Relaxed structures from a DFT study of these cases:
- the reaction O-[C3H9Si]* + Hf(NMe2)4 → O-Hf(NMe2)3* + [C3H9Si]NMe2 (Hf(NMe2)4 = tetrakis(dimethylamido)hafnium) at a full inhibitor layer of (dimethylamino)trimethylsilane (bound by SiMe3(NMe2) + H* → SiC3H9* + C2H7N; 2.5 per nm²) on amorphous HfO2 with 6.7 OH per nm²
- the reaction O-H* + Hf(NMe2)4 → O-Hf(NMe2)3* + HNMe2 (Hf(NMe2)4 = tetrakis(dimethylamido)hafnium) at a full inhibitor layer of (dimethylamino)trimethylsilane (bound by SiMe3(NMe2) + H* → SiC3H9* + C2H7N; 2.5 per nm²) on amorphous HfO2 with 6.7 OH per nm²
- tetrakis(dimethylamido)hafnium adsorbed on a full inhibitor layer of (dimethylamino)trimethylsilane (bound by SiMe3(NMe2) + H* → SiC3H9* + C2H7N; 2.5 per nm²), less one molecule per cell, on amorphous HfO2 with 6.7 OH per nm²
- the reaction O-H* + Hf(NMe2)4 → O-Hf(NMe2)3* + HNMe2 (Hf(NMe2)4 = tetrakis(dimethylamido)hafnium) at a full inhibitor layer of (dimethylamino)trimethylsilane (bound by SiMe3(NMe2) + H* → SiC3H9* + C2H7N; 2.5 per nm²), less one molecule per cell, on amorphous HfO2 with 6.7 OH per nm²
- the reaction Hf(NMe2)4 → HfC8H24N4(H)* (in which the surface's O-H bond parts, with what it took from the surface in brackets; Hf(NMe2)4 = tetrakis(dimethylamido)hafnium) at a full inhibitor layer of (dimethylamino)trimethylsilane (bound by SiMe3(NMe2) + H* → SiC3H9* + C2H7N; 2.5 per nm²) on amorphous HfO2 with 6.7 OH per nm²
- tetrakis(dimethylamido)hafnium adsorbed on a full inhibitor layer of (dimethylamino)trimethylsilane (bound by SiMe3(NMe2) + H* → SiC3H9* + C2H7N; 2.5 per nm²) on amorphous HfO2 with 6.7 OH per nm²
- the reaction O-[C3H9Si]* + Hf(NMe2)4 → O-Hf(NMe2)3* + [C3H9Si]NMe2 (Hf(NMe2)4 = tetrakis(dimethylamido)hafnium) at a full inhibitor layer of (dimethylamino)trimethylsilane (bound by SiMe3(NMe2) + H* → SiC3H9* + C2H7N; 2.5 per nm²), less one molecule per cell, on amorphous HfO2 with 6.7 OH per nm²
- the reaction Hf(NMe2)4 → HfC8H24N4(H)* (in which the surface's O-H bond parts, with what it took from the surface in brackets; Hf(NMe2)4 = tetrakis(dimethylamido)hafnium) at a full inhibitor layer of (dimethylamino)trimethylsilane (bound by SiMe3(NMe2) + H* → SiC3H9* + C2H7N; 2.5 per nm²), less one molecule per cell, on amorphous HfO2 with 6.7 OH per nm²

They can include metastable forms and reference structures, such as a clean host or a free molecule. Learned potentials proposed many of the starting structures, and made any amorphous part.

A slab (C17H62Hf29N4O63Si3), relaxed in r2SCAN+rVV10 with the first 49 atoms held:
178
Lattice="11.0452 0 0 -0.3012 10.8186 0 0 0 32.5" pbc="T T F"
H 3.936 6.808 6
O 4.147 7.473 6.655
H 0.503 1.544 7.021
H 2.618 3.776 7.005
O 1.034 0.885 7.479
O 1.971 3.436 7.627
H 6.892 8.544 7.691
O 1.544 9.102 7.869
O 9.528 8.735 8.066
Hf 3.057 7.979 8.209
H 4.377 10.627 8.22
O 2.018 6.307 8.3
O 4.565 9.685 8.312
O 6.901 8.257 8.61
Hf -0.088 9.996 8.559
O 10.165 4.413 8.75
Hf 2.333 1.742 8.914
O 4.261 1.958 8.916
Hf 1.026 4.792 8.981
H 6.879 6.044 8.958
O 9.872 0.572 9.287
O 6.962 5.309 9.578
O 7.571 2.533 9.751
Hf 8.725 8.243 9.782
O 1.72 0.124 9.932
Hf 5.617 9.168 10.042
O 1.548 3.061 10.13
Hf 8.717 4.309 10.109
O 3.958 7.954 10.117
Hf 5.618 2.347 10.356
O 9.403 6.454 10.389
O 10.53 9.066 10.431
O 5.564 0.263 10.567
Hf 8.797 1.012 10.78
O 7.66 9.826 10.836
O 0.983 5.385 10.872
O 5.046 4.194 10.951
O 6.887 7.56 10.973
O 9.74 2.813 11.216
Hf 6.206 5.764 11.69
O 1.466 8.172 11.661
Hf 0.733 10.249 11.7
Hf -0.152 6.857 11.828
Hf 0.517 3.438 11.92
O 7.726 4.499 11.956
O 4.279 2.079 12.061
O 6.846 1.814 12.203
Hf 3.387 7.977 12.179
O 5.192 9.052 12.168
O 9.962 0.182 12.264
O 4.171 6.121 12.344
O 0.995 1.492 12.356
Hf 5.177 0.305 12.641
O 10.289 5.044 12.598
O 2.784 10.193 12.565
Hf 4.034 3.958 12.811
O 9.404 8.102 12.797
Hf 7.379 8.695 12.752
O 2.065 3.996 13.157
O 6.739 6.891 13.467
O 6.71 10.463 13.494
Hf 7.49 3.144 13.583
O 5.807 4.309 13.587
O 0.44 9.916 13.734
O 0.382 6.884 13.92
Hf 10.779 1.07 14
O -0.068 3.162 14.214
O 3.001 8.108 14.242
O 8.849 1.738 14.315
O 4.497 0.022 14.548
Hf 10.237 5.158 14.583
Hf 10.138 8.61 14.75
O 8.295 4.697 14.827
Hf 2.251 10.078 14.756
O 6.485 1.886 14.938
O 3.86 2.802 14.863
H 5.76 4.874 14.917
O 7.935 8.761 14.858
O 1.537 1.244 15.1
Hf 1.861 3.344 15.121
O 3.215 5.228 15.123
Hf 7.886 0.15 15.171
Hf 7.447 6.664 15.37
Hf 1.904 6.822 15.375
O 9.607 10.531 15.4
O 9.483 6.844 15.63
O 0.762 5.048 15.817
O 5.858 5.31 15.844
Hf 4.846 1.449 15.931
O 0.995 8.644 15.866
O 3.086 10.807 16.674
O 6.624 0.216 16.842
Hf 4.186 4.86 16.89
O 6.77 7.492 17.028
O 2.532 3.468 17.186
O 2.939 6.586 17.197
H 2.758 0.154 17.382
H 10.815 2.109 17.392
O 5.087 2.945 17.455
H 6.118 7.026 17.569
H 5.968 3.014 17.84
H 10.462 3.796 17.83
H 7.547 4.101 17.817
H 8.345 8.882 17.854
H 3.002 7.12 17.994
H 10.778 8.29 18.135
C 10.938 2.874 18.169
H 9.079 10.475 18.167
H 8.299 5.582 18.353
H 0.267 6.623 18.379
Si 6.621 10.563 18.42
O 5.038 5.659 18.537
H 5.043 8.637 18.493
C 8.303 9.77 18.485
Si 1.695 3.122 18.583
C 7.743 4.707 18.708
H 1.955 8.93 18.72
C -0.162 7.501 18.889
H 4.27 10.16 18.934
H 1.835 0.647 18.964
C 5.181 9.566 19.045
H 7.758 1.988 19.105
H 10.397 2.516 19.052
H 3.413 1.427 19.248
H 9.871 7.217 19.21
C 2.332 1.539 19.36
H 8.41 4.142 19.358
C 7.014 1.28 19.48
H 8.55 9.466 19.508
H 6.054 1.789 19.553
Si 6.221 5.333 19.628
H 1.423 5.413 19.552
H 2.694 7.599 19.658
C 1.947 8.414 19.692
C 1.957 4.498 19.813
H 3.016 4.75 19.906
H 7.116 7.63 19.859
N 0.623 7.943 20.028
H 5.299 9.331 20.105
H 2.118 1.55 20.433
H 2.316 9.114 20.446
H 7.307 1.016 20.5
H 4.961 3.331 20.464
C 6.765 6.86 20.548
H 10.219 4.961 20.669
H 9.637 0.434 20.754
H 1.609 4.182 20.8
C 5.555 4.134 20.904
H -0.057 10.751 21.124
H 7.596 6.615 21.219
H 5.957 7.28 21.152
C 10.281 0.022 21.545
H 6.354 3.676 21.493
H 4.904 4.678 21.597
H 8.813 4.531 21.661
C 9.851 4.898 21.696
H 7.437 9.912 21.787
Hf 10.787 7.972 21.856
N 9.511 9.555 22.025
H 10.442 4.128 22.22
N 9.94 6.18 22.347
H 10.325 0.767 22.355
H 2.026 6.443 22.636
C 8.17 9.625 22.557
H 3.291 7.667 22.82
H 7.859 8.654 22.949
N 1.31 8.372 23.08
C 2.314 7.334 23.206
H 2.614 9.996 23.441
H 8.093 10.362 23.371
H 8.334 5.912 23.71
C 9.412 6.141 23.697
H 0.889 10.327 23.696
C 1.666 9.568 23.805
H 9.542 7.11 24.197
H 9.919 5.388 24.318
H 2.462 7.024 24.252
H 1.796 9.372 24.881

A slab (C17H62Hf29N4O63Si3), relaxed in r2SCAN+rVV10 with the first 49 atoms held:
178
Lattice="11.0452 0 0 -0.3012 10.8186 0 0 0 32.5" pbc="T T F"
H 3.936 6.808 6
O 4.147 7.473 6.655
H 0.503 1.544 7.021
H 2.618 3.776 7.005
O 1.034 0.885 7.479
O 1.971 3.436 7.627
H 6.892 8.544 7.691
O 1.544 9.102 7.869
O 9.528 8.735 8.066
Hf 3.057 7.979 8.209
H 4.377 10.627 8.22
O 2.018 6.307 8.3
O 4.565 9.685 8.312
O 6.901 8.257 8.61
Hf -0.088 9.996 8.559
O 10.165 4.413 8.75
Hf 2.333 1.742 8.914
O 4.261 1.958 8.916
Hf 1.026 4.792 8.981
H 6.879 6.044 8.958
O 9.872 0.572 9.287
O 6.962 5.309 9.578
O 7.571 2.533 9.751
Hf 8.725 8.243 9.782
O 1.72 0.124 9.932
Hf 5.617 9.168 10.042
O 1.548 3.061 10.13
Hf 8.717 4.309 10.109
O 3.958 7.954 10.117
Hf 5.618 2.347 10.356
O 9.403 6.454 10.389
O 10.53 9.066 10.431
O 5.564 0.263 10.567
Hf 8.797 1.012 10.78
O 7.66 9.826 10.836
O 0.983 5.385 10.872
O 5.046 4.194 10.951
O 6.887 7.56 10.973
O 9.74 2.813 11.216
Hf 6.206 5.764 11.69
O 1.466 8.172 11.661
Hf 0.733 10.249 11.7
Hf -0.152 6.857 11.828
Hf 0.517 3.438 11.92
O 7.726 4.499 11.956
O 4.279 2.079 12.061
O 6.846 1.814 12.203
Hf 3.387 7.977 12.179
O 5.192 9.052 12.168
O 9.961 0.187 12.265
O 0.996 1.493 12.349
O 4.173 6.124 12.345
Hf 5.188 0.31 12.647
O 10.281 5.044 12.593
O 2.783 10.193 12.571
Hf 4.036 3.953 12.811
O 9.4 8.105 12.808
Hf 7.375 8.679 12.76
O 2.065 4.022 13.15
O 6.746 6.882 13.477
O 6.723 10.459 13.488
Hf 7.475 3.155 13.582
O 5.801 4.325 13.603
O 0.436 9.91 13.729
O 0.39 6.872 13.915
Hf 10.775 1.07 13.991
O -0.065 3.159 14.198
O 2.993 8.096 14.245
O 8.844 1.754 14.331
Hf 10.235 5.154 14.579
O 4.206 10.81 14.556
Hf 2.251 10.072 14.745
O 3.847 2.78 14.795
O 8.287 4.704 14.845
Hf 10.139 8.612 14.754
O 6.452 1.871 14.89
O 7.909 8.75 14.893
H 5.723 4.933 14.952
O 1.547 1.233 15.07
Hf 1.865 3.343 15.1
Hf 7.878 0.163 15.165
O 3.199 5.218 15.161
Hf 7.469 6.668 15.404
Hf 1.893 6.817 15.378
O 9.599 10.53 15.381
O 9.503 6.841 15.615
O 0.75 5.029 15.824
Hf 4.821 1.461 15.909
O 5.824 5.376 15.872
O 0.979 8.64 15.862
O 3.066 10.8 16.677
O 6.636 0.297 16.849
Hf 4.17 4.878 16.937
O 2.567 3.43 17.151
O 2.925 6.626 17.215
O 6.965 7.355 17.195
H 10.56 2.641 17.25
H 2.699 0.114 17.356
H 0.379 1.104 17.366
O 5.137 2.981 17.375
H 6.021 3.09 17.738
H 6.38 6.848 17.768
C 0.151 2.029 17.9
H 9.165 10.574 17.919
H 2.972 7.167 18.008
H 8.337 9.001 17.985
C 8.408 9.989 18.448
Si 6.747 10.815 18.437
Si 1.665 2.962 18.471
H 0.259 9.451 18.481
H 5.301 8.858 18.607
H 0.524 5.113 18.713
O 4.858 5.504 18.706
H 10.599 1.772 18.782
H 1.436 8.196 18.812
H 7.816 2.344 18.868
H 3.236 1.101 19.002
C 0.96 9.089 19.246
C 5.414 9.772 19.194
H 4.456 10.298 19.198
C 7.175 1.615 19.377
C 1.118 4.485 19.381
H 1.736 9.845 19.397
H 8.762 9.863 19.475
C 2.729 1.89 19.559
H 6.195 2.065 19.553
H 9.675 7.855 19.571
H 1.97 5.075 19.726
H 7.01 7.44 19.841
H 3.515 2.488 20.025
H -0.119 6.736 20.13
H 3.748 8.075 20.174
H 5.652 9.499 20.225
H 0.51 4.233 20.255
H 7.521 5.832 20.338
Si 5.054 5.93 20.277
H 2.144 1.413 20.352
H 7.624 1.431 20.358
C 10.414 7.679 20.362
C 6.778 6.615 20.517
N 0.308 8.783 20.494
H 2.742 6.752 20.768
C 3.75 7.175 20.79
H 5.499 3.621 21.127
H 9.853 7.531 21.295
H 9.73 0.275 21.415
C 4.859 4.458 21.415
H 3.826 4.104 21.452
H 6.915 6.97 21.543
H 3.927 0.649 21.771
H 3.928 7.489 21.824
H 7.988 10.199 21.927
H 3.328 9.755 22.091
C 8.879 10.738 22.294
H 5.137 4.745 22.434
H 0.694 6.232 22.358
Hf 0.518 9.396 22.42
H 2.167 2.314 22.504
C 3.154 10.767 22.476
N 2.034 0.203 22.625
H 8.823 0.807 22.839
N 9.718 9.9 23.123
C 1.772 1.521 23.159
H 2.217 6.022 23.232
H 0.697 1.68 23.273
C 1.202 6.445 23.301
H 3.991 0.034 23.435
N 1.231 7.867 23.562
H 8.123 8.839 24.023
H 2.241 1.662 24.145
H 0.678 5.898 24.099
C 9.015 9.427 24.294
H 2.98 7.816 24.763
C 1.937 8.168 24.792
H 9.664 8.789 24.897
H 8.671 10.259 24.926
H 1.957 9.247 24.975
H 1.459 7.692 25.662

A slab (C17H62Hf29N4O63Si3), relaxed in r2SCAN+rVV10 with the first 49 atoms held:
178
Lattice="11.0452 0 0 -0.3012 10.8186 0 0 0 32.5" pbc="T T F"
H 3.936 6.808 6
O 4.147 7.473 6.655
H 0.503 1.544 7.021
H 2.618 3.776 7.005
O 1.034 0.885 7.479
O 1.971 3.436 7.627
H 6.892 8.544 7.691
O 1.544 9.102 7.869
O 9.528 8.735 8.066
Hf 3.057 7.979 8.209
H 4.377 10.627 8.22
O 2.018 6.307 8.3
O 4.565 9.685 8.312
O 6.901 8.257 8.61
Hf -0.088 9.996 8.559
O 10.165 4.413 8.75
Hf 2.333 1.742 8.914
O 4.261 1.958 8.916
Hf 1.026 4.792 8.981
H 6.879 6.044 8.958
O 9.872 0.572 9.287
O 6.962 5.309 9.578
O 7.571 2.533 9.751
Hf 8.725 8.243 9.782
O 1.72 0.124 9.932
Hf 5.617 9.168 10.042
O 1.548 3.061 10.13
Hf 8.717 4.309 10.109
O 3.958 7.954 10.117
Hf 5.618 2.347 10.356
O 9.403 6.454 10.389
O 10.53 9.066 10.431
O 5.564 0.263 10.567
Hf 8.797 1.012 10.78
O 7.66 9.826 10.836
O 0.983 5.385 10.872
O 5.046 4.194 10.951
O 6.887 7.56 10.973
O 9.74 2.813 11.216
Hf 6.206 5.764 11.69
O 1.466 8.172 11.661
Hf 0.733 10.249 11.7
Hf -0.152 6.857 11.828
Hf 0.517 3.438 11.92
O 7.726 4.499 11.956
O 4.279 2.079 12.061
O 6.846 1.814 12.203
Hf 3.387 7.977 12.179
O 5.192 9.052 12.168
O 9.963 0.185 12.263
O 4.172 6.123 12.347
O 0.996 1.494 12.356
Hf 5.181 0.306 12.64
O 10.283 5.044 12.59
O 2.779 10.193 12.566
Hf 4.033 3.957 12.807
O 9.399 8.103 12.812
Hf 7.374 8.679 12.763
O 2.064 4.015 13.15
O 6.741 6.88 13.469
O 6.717 10.459 13.5
Hf 7.481 3.151 13.583
O 5.804 4.316 13.589
O 0.435 9.915 13.733
O 0.402 6.875 13.91
Hf 10.771 1.068 13.995
O -0.068 3.16 14.201
O 3.003 8.106 14.249
O 8.844 1.745 14.322
O 4.495 0.011 14.544
Hf 10.248 5.155 14.573
O 3.853 2.796 14.823
O 8.3 4.699 14.835
Hf 10.141 8.614 14.755
Hf 2.246 10.079 14.751
O 6.476 1.885 14.931
H 5.721 4.929 14.91
O 7.909 8.741 14.893
O 1.532 1.239 15.09
Hf 1.862 3.34 15.105
O 3.212 5.227 15.14
Hf 7.872 0.162 15.176
Hf 7.483 6.643 15.39
Hf 1.906 6.82 15.381
O 9.592 10.529 15.394
O 9.514 6.837 15.609
O 0.768 5.044 15.811
O 5.826 5.356 15.839
Hf 4.826 1.452 15.917
O 0.986 8.641 15.86
O 3.072 10.815 16.667
O 6.563 0.221 16.827
Hf 4.182 4.851 16.907
H 10.759 2.149 17.216
O 2.53 3.438 17.154
O 2.959 6.598 17.222
O 7.041 7.263 17.208
H 2.744 0.153 17.377
O 5.077 2.937 17.435
H 4.821 8.618 17.532
H 10.387 3.828 17.676
H 6.311 6.874 17.705
H 8.429 9.115 17.707
H 5.954 3.02 17.825
C 10.858 2.902 18.008
H 3.088 7.152 17.997
H 0.032 6.516 18.111
H 8.105 5.109 18.343
Si 6.372 10.343 18.345
H 7.536 3.452 18.448
Si 1.6 3.133 18.501
H 9.547 7.306 18.494
H 1.378 8.54 18.472
C 5.005 9.084 18.501
C 8.143 9.794 18.509
H 8.794 10.676 18.484
O 5.045 5.554 18.593
H -0.085 9.463 18.769
H 4.086 9.583 18.818
H 1.652 0.671 18.852
H 10.292 2.526 18.868
C 10.422 6.818 18.944
C 7.65 4.378 19.018
H 1.617 5.5 19.207
H 5.242 8.301 19.221
H 3.22 1.391 19.299
C 2.137 1.535 19.316
C 0.665 8.825 19.261
H 10.078 5.9 19.43
H 8.334 9.276 19.451
H 5.413 1.308 19.554
C 6.378 0.812 19.667
H 7.153 1.582 19.701
C 1.846 4.544 19.679
H 8.379 4.155 19.803
Si 6.114 5.16 19.773
N 0.064 7.668 19.894
H 2.879 4.58 20.031
H 7.301 7.331 20.017
H 1.198 9.431 20.001
H 1.823 1.53 20.365
H 6.373 0.316 20.644
H 4.798 3.187 20.57
H 1.2 4.456 20.555
C 6.718 6.683 20.676
C 5.312 4.033 21.032
H 2.872 7.082 21.127
H 5.892 7.264 21.094
H 3.586 8.692 21.298
H 9.612 9.921 21.37
H 7.362 6.396 21.514
H 10.256 3.828 21.605
H 4.581 4.582 21.632
H 6.062 3.627 21.718
H 9.279 5.3 21.722
Hf 0.19 7.417 21.917
C 3.098 7.875 21.854
H 8.018 9.399 21.941
C 9.063 9.572 22.249
C 10.025 4.694 22.251
N 1.896 8.323 22.531
N 0.154 5.479 22.559
H 3.84 7.467 22.559
H 1.481 3.834 22.74
N 9.666 8.374 22.793
H 2.584 10.285 22.923
H 9.053 10.389 22.987
H 9.54 4.302 23.158
C 1.141 4.724 23.296
C 2.152 9.413 23.442
H 2.018 5.342 23.501
H 7.902 7.697 23.749
H 1.225 9.731 23.923
C 8.96 7.911 23.969
H 2.864 9.125 24.23
H 0.746 4.367 24.259
H 9.415 6.997 24.358
H 8.975 8.663 24.773

A slab (C9H38Hf28O63Si3), relaxed in r2SCAN+rVV10 with the first 49 atoms held:
141
Lattice="11.0452 0 0 -0.3012 10.8186 0 0 0 30" pbc="T T F"
H 3.936 6.808 6
O 4.147 7.473 6.655
H 0.503 1.544 7.021
H 2.618 3.776 7.005
O 1.034 0.885 7.479
O 1.971 3.436 7.627
H 6.892 8.544 7.691
O 1.544 9.102 7.87
O 9.528 8.735 8.066
Hf 3.057 7.979 8.209
H 4.377 10.627 8.22
O 2.018 6.307 8.3
O 4.565 9.685 8.312
O 6.901 8.257 8.61
Hf -0.088 9.996 8.559
O 10.165 4.413 8.75
Hf 2.333 1.742 8.914
O 4.261 1.958 8.916
Hf 1.026 4.792 8.981
H 6.879 6.044 8.958
O 9.872 0.572 9.287
O 6.962 5.309 9.578
O 7.571 2.533 9.751
Hf 8.725 8.243 9.782
O 1.72 0.124 9.932
Hf 5.617 9.168 10.042
O 1.548 3.061 10.13
Hf 8.717 4.309 10.109
O 3.958 7.954 10.117
Hf 5.618 2.347 10.356
O 9.403 6.454 10.389
O 10.53 9.066 10.431
O 5.564 0.263 10.567
Hf 8.797 1.012 10.78
O 7.66 9.826 10.836
O 0.983 5.385 10.872
O 5.046 4.194 10.951
O 6.887 7.56 10.973
O 9.74 2.813 11.216
Hf 6.206 5.764 11.69
O 1.466 8.172 11.661
Hf 0.733 10.249 11.7
Hf -0.152 6.857 11.828
Hf 0.517 3.438 11.92
O 7.726 4.499 11.956
O 4.279 2.079 12.061
O 6.846 1.814 12.203
Hf 3.387 7.977 12.179
O 5.192 9.052 12.168
O 9.964 0.182 12.263
O 4.171 6.122 12.345
O 0.994 1.493 12.352
Hf 5.177 0.304 12.64
O 10.286 5.045 12.594
O 2.783 10.193 12.566
Hf 4.036 3.958 12.807
O 9.403 8.103 12.804
Hf 7.377 8.688 12.758
O 2.068 4.003 13.152
O 6.738 6.887 13.469
O 6.711 10.461 13.497
Hf 7.488 3.146 13.581
O 5.807 4.311 13.586
O 0.438 9.914 13.733
O 0.392 6.881 13.917
Hf 10.776 1.069 13.993
O -0.067 3.163 14.205
O 2.998 8.109 14.248
O 8.849 1.741 14.311
O 4.494 0.022 14.549
Hf 10.242 5.159 14.578
O 8.298 4.697 14.832
Hf 10.138 8.612 14.755
Hf 2.246 10.083 14.757
O 6.486 1.888 14.94
O 3.863 2.809 14.858
H 5.745 4.886 14.914
O 7.925 8.754 14.874
O 1.542 1.241 15.082
Hf 1.861 3.345 15.11
O 3.207 5.233 15.132
Hf 7.885 0.155 15.171
Hf 7.461 6.65 15.38
Hf 1.901 6.827 15.385
O 9.604 10.533 15.396
O 9.495 6.84 15.62
O 0.76 5.047 15.817
O 5.845 5.318 15.843
Hf 4.842 1.451 15.928
O 0.987 8.645 15.871
O 3.379 0 16.677
O 6.61 0.209 16.833
Hf 4.181 4.849 16.893
O 6.886 7.38 17.115
H 10.944 1.753 17.217
O 2.517 3.462 17.168
O 2.949 6.594 17.217
H 2.761 0.139 17.399
H 10.333 3.413 17.437
O 5.075 2.936 17.455
H 6.209 6.944 17.649
H 4.784 8.748 17.767
C 10.893 2.602 17.907
H 5.945 3.004 17.865
H 8.403 8.871 17.909
H 3.072 7.135 18.001
H 7.597 3.79 18.19
H 8.946 10.529 18.272
Si 6.489 10.405 18.378
Si 1.547 3.129 18.479
H 8.222 5.381 18.547
C 8.226 9.746 18.533
O 5.031 5.604 18.563
C 5.057 9.252 18.695
H 10.318 2.269 18.778
C 7.686 4.533 18.988
H 1.001 5.478 18.967
H 4.193 9.827 19.041
H 1.861 0.743 19.147
H 3.38 1.652 19.284
C 2.3 1.703 19.438
H 5.288 8.496 19.445
H 7.441 1.742 19.469
C 1.444 4.658 19.536
C 6.666 0.984 19.612
H 5.695 1.478 19.587
H 8.428 9.464 19.57
Si 6.095 5.2 19.744
H 8.331 4.103 19.76
H 2.432 4.979 19.879
H 7.155 7.411 20.131
H 4.7 3.231 20.375
H 0.825 4.48 20.42
H 2.126 1.81 20.512
H 6.792 0.582 20.622
C 6.634 6.678 20.749
C 5.258 4.001 20.91
H 5.798 7.172 21.249
H 4.546 4.543 21.539
H 7.33 6.347 21.527
H 5.97 3.5 21.57

A slab (C9H38Hf28O63Si3), relaxed in r2SCAN+rVV10 with the first 49 atoms held:
141
Lattice="11.0452 0 0 -0.3012 10.8186 0 0 0 30" pbc="T T F"
H 3.936 6.808 6
O 4.147 7.473 6.655
H 0.503 1.544 7.021
H 2.618 3.776 7.005
O 1.034 0.885 7.479
O 1.971 3.436 7.627
H 6.892 8.544 7.691
O 1.544 9.102 7.87
O 9.528 8.735 8.066
Hf 3.057 7.979 8.209
H 4.377 10.627 8.22
O 2.018 6.307 8.3
O 4.565 9.685 8.312
O 6.901 8.257 8.61
Hf -0.088 9.996 8.559
O 10.165 4.413 8.75
Hf 2.333 1.742 8.914
O 4.261 1.958 8.916
Hf 1.026 4.792 8.981
H 6.879 6.044 8.958
O 9.872 0.572 9.287
O 6.962 5.309 9.578
O 7.571 2.533 9.751
Hf 8.725 8.243 9.782
O 1.72 0.124 9.932
Hf 5.617 9.168 10.042
O 1.548 3.061 10.13
Hf 8.717 4.309 10.109
O 3.958 7.954 10.117
Hf 5.618 2.347 10.356
O 9.403 6.454 10.389
O 10.53 9.066 10.431
O 5.564 0.263 10.567
Hf 8.797 1.012 10.78
O 7.66 9.826 10.836
O 0.983 5.385 10.872
O 5.046 4.194 10.951
O 6.887 7.56 10.973
O 9.74 2.813 11.216
Hf 6.206 5.764 11.69
O 1.466 8.172 11.661
Hf 0.733 10.249 11.7
Hf -0.152 6.857 11.828
Hf 0.517 3.438 11.92
O 7.726 4.499 11.956
O 4.279 2.079 12.061
O 6.846 1.814 12.203
Hf 3.387 7.977 12.179
O 5.192 9.052 12.168
O 9.96 0.182 12.265
O 0.992 1.492 12.349
O 4.172 6.121 12.346
Hf 5.175 0.305 12.643
O 10.288 5.044 12.597
O 2.784 10.195 12.567
Hf 4.037 3.958 12.81
O 9.404 8.102 12.799
Hf 7.379 8.695 12.753
O 2.068 4.002 13.154
O 6.738 6.892 13.468
O 6.707 10.463 13.494
Hf 7.49 3.144 13.582
O 5.809 4.31 13.587
O 0.439 9.914 13.733
O 0.384 6.883 13.921
Hf 10.777 1.069 13.994
O -0.067 3.161 14.206
O 2.995 8.108 14.244
O 8.849 1.738 14.312
O 4.497 0.022 14.555
Hf 10.236 5.16 14.582
O 8.295 4.695 14.828
Hf 10.137 8.611 14.752
Hf 2.249 10.082 14.758
O 6.483 1.885 14.939
O 3.863 2.802 14.854
H 5.764 4.862 14.928
O 7.934 8.763 14.861
O 1.544 1.241 15.081
Hf 1.861 3.343 15.11
O 3.215 5.235 15.131
Hf 7.889 0.149 15.17
Hf 7.443 6.662 15.373
Hf 1.899 6.827 15.381
O 9.611 10.533 15.399
O 9.48 6.842 15.624
O 0.761 5.044 15.816
Hf 4.844 1.454 15.932
O 5.861 5.299 15.853
O 0.987 8.645 15.87
O 3.374 0.002 16.682
O 6.651 0.216 16.849
Hf 4.18 4.861 16.894
O 6.755 7.482 17.029
O 2.539 3.455 17.168
O 2.924 6.593 17.214
H -0.014 1.645 17.257
H 2.736 0.154 17.385
H 10.374 3.295 17.404
O 5.104 2.956 17.451
H 6.12 7.006 17.581
H 6.004 3.044 17.786
C 10.951 2.518 17.913
H 8.327 8.777 17.939
H 3.035 7.131 18.002
H 7.637 4.127 18.107
H 9.119 10.363 18.108
Si 6.676 10.577 18.426
Si 1.58 3.117 18.488
O 5.009 5.668 18.545
C 8.327 9.714 18.495
H 8.236 5.696 18.595
H 5.075 8.686 18.589
H 10.374 2.206 18.79
H 0.914 5.446 18.928
H 4.309 10.24 18.929
H 7.93 1.974 19.016
C 7.724 4.802 18.964
C 5.21 9.644 19.09
H 1.986 0.763 19.235
H 3.469 1.729 19.33
C 7.183 1.306 19.454
C 2.388 1.749 19.486
C 1.409 4.664 19.509
H 8.579 9.492 19.537
H 6.256 1.863 19.586
H 8.379 4.323 19.696
Si 6.095 5.344 19.734
H 2.383 5.044 19.83
H 6.949 7.636 20.124
H 5.31 9.47 20.163
H 4.853 3.267 20.354
H 0.815 4.474 20.406
H 7.54 1.039 20.454
H 2.214 1.892 20.556
C 6.487 6.863 20.74
C 5.34 4.081 20.891
H 5.595 7.284 21.209
H 4.576 4.569 21.504
H 7.191 6.605 21.537
H 6.078 3.645 21.569
